Relaxed surfaces of SbLi5Ga2Se8 (P-42m)

Miller indices refer to the conventional cell with roughly a = 5.8 Å, c = 11.7 Å. A slab's termination, or an adsorbate's site, needn't be the most stable one. Unless it was free, the lattice is the bulk crystal's, which may come from another functional.

A (001) slab (2 Ga, 5 Li, 1 Sb and 8 Se atoms), relaxed in r2SCAN+rVV10 with the first 6 atoms held:
16
Lattice="5.6208 0 0 0 5.6208 0 0 0 26.1746" pbc="T T F"
Se 1.412 1.412 11.483
Se 4.208 4.208 11.483
Li 2.81 0 13
Li 0 2.81 13
Se 4.214 1.406 14.518
Se 1.406 4.214 14.518
Li 2.81 0 7.729
Se 4.352 1.532 8.639
Se 1.269 4.089 8.639
Ga 0 0 10.072
Ga 2.81 2.81 10.057
Sb 0 0 16.01
Li 2.81 2.81 16.073
Se 1.523 1.198 17.567
Se 4.098 4.423 17.567
Li 0 2.81 18.381

A (103) slab (8 Ga, 20 Li, 4 Sb and 32 Se atoms), relaxed in r2SCAN+rVV10 with the first 28 atoms held:
64
Lattice="5.6208 0 0 0 20.6354 0 0 0 28.4284" pbc="T T F"
Li 0 6.299 11.64
Li 2.81 16.566 11.569
Se 1.406 18.591 11.999
Se 4.208 8.316 12.074
Ga 0 10.284 12.414
Li 2.81 20.602 12.414
Se 1.406 1.978 12.83
Se 4.208 12.253 12.755
Li 0 14.27 13.189
Li 2.81 4.002 13.26
Se 4.214 16.292 13.62
Se 1.412 6.031 13.685
Ga 2.81 7.988 14.034
Sb 0 18.305 14.034
Se 1.412 9.945 14.383
Se 4.214 20.319 14.449
Li 2.81 11.973 14.809
Li 0 1.706 14.88
Se 1.406 13.997 15.238
Se 4.208 3.723 15.314
Ga 0 5.691 15.654
Li 2.81 16.009 15.654
Se 4.208 7.66 15.995
Se 1.406 18.02 16.07
Li 0 9.677 16.429
Li 2.81 20.045 16.5
Se 1.412 1.438 16.925
Se 4.214 11.699 16.86
Se 5.106 4.329 7.483
Sb 0.659 6.878 7.529
Se 4.386 8.524 7.73
Se 1.02 2.907 8.507
Li 5.382 10.701 8.545
Se 4.053 12.864 8.811
Li 2.998 4.58 9.069
Se 4.196 16.749 9.392
Se 1.643 6.521 9.816
Ga 5.172 14.739 9.765
Li 3.036 8.542 9.889
Se 4.071 0.432 10.199
Li 5.329 18.802 10.18
Se 1.396 10.495 10.427
Ga 2.757 12.43 10.798
Sb 5.514 2.328 10.862
Se 4.128 4.336 11.226
Se 1.453 14.454 11.192
Ga 2.748 3.489 17.224
Sb 5.569 13.792 17.271
Se 1.246 5.29 17.689
Li 2.409 7.421 17.695
Se 4.144 15.791 17.686
Li 0.065 17.707 18.257
Li 2.193 11.595 18.36
Se 4.232 19.835 18.513
Se 1.436 9.377 18.621
Ga 5.478 1.283 18.792
Li 4.607 9.83 18.95
Se 4.222 3.283 19.173
Se 1.047 13.459 19.455
Li 2.621 15.434 19.591
Ga 2.355 19.602 19.931
Se 1.526 17.532 20.294
Li 2.478 2.675 20.675
Se 1.07 0.746 20.858

A (102) slab (6 Ga, 15 Li, 3 Sb and 24 Se atoms), relaxed in r2SCAN+rVV10 with the first 16 atoms held:
48
Lattice="5.6208 0 0 0 16.3663 0 0 0 24.5939" pbc="T T F"
Se 4.208 14.964 11.225
Li 0 0.661 11.251
Se 4.214 2.728 11.273
Sb 0 4.784 11.281
Se 4.214 6.839 11.289
Li 0 8.907 11.311
Se 4.208 10.97 11.337
Ga 0 12.967 11.281
Se 1.406 0.8 13.314
Li 2.81 2.853 13.323
Se 1.406 4.907 13.333
Ga 2.81 11.037 13.323
Se 1.412 13.024 13.278
Li 2.81 15.096 13.293
Li 2.81 6.977 13.353
Se 1.412 9.049 13.369
Se 4.303 2.404 6.926
Se 4.079 6.733 6.939
Se 4.076 10.718 6.934
Sb 5.579 8.726 7.075
Se 4.046 14.884 7.234
Li 5.386 4.594 7.373
Li 5.398 12.781 7.397
Ga 5.224 0.52 7.772
Li 2.917 2.663 9.035
Se 1.425 4.73 9.227
Li 2.84 6.821 9.172
Se 1.339 8.825 9.201
Li 2.874 10.801 9.188
Se 1.481 0.529 9.259
Se 1.385 12.852 9.287
Ga 2.761 14.823 9.27
Se 4.228 3.014 15.324
Ga 5.601 9.199 15.306
Se 4.286 11.176 15.257
Sb 5.579 0.898 15.435
Se 4.296 7.15 15.384
Li 0.212 13.253 15.472
Li 0.125 5.02 15.599
Se 3.875 14.867 15.641
Ga 2.449 7.274 16.861
Li 2.747 11.257 17.134
Se 2.21 13.684 17.056
Li 2.67 3.226 17.21
Se 1.251 9.263 17.37
Se 1.055 1.33 17.655
Se 1.55 5.361 17.652
Li 2.732 15.948 17.689
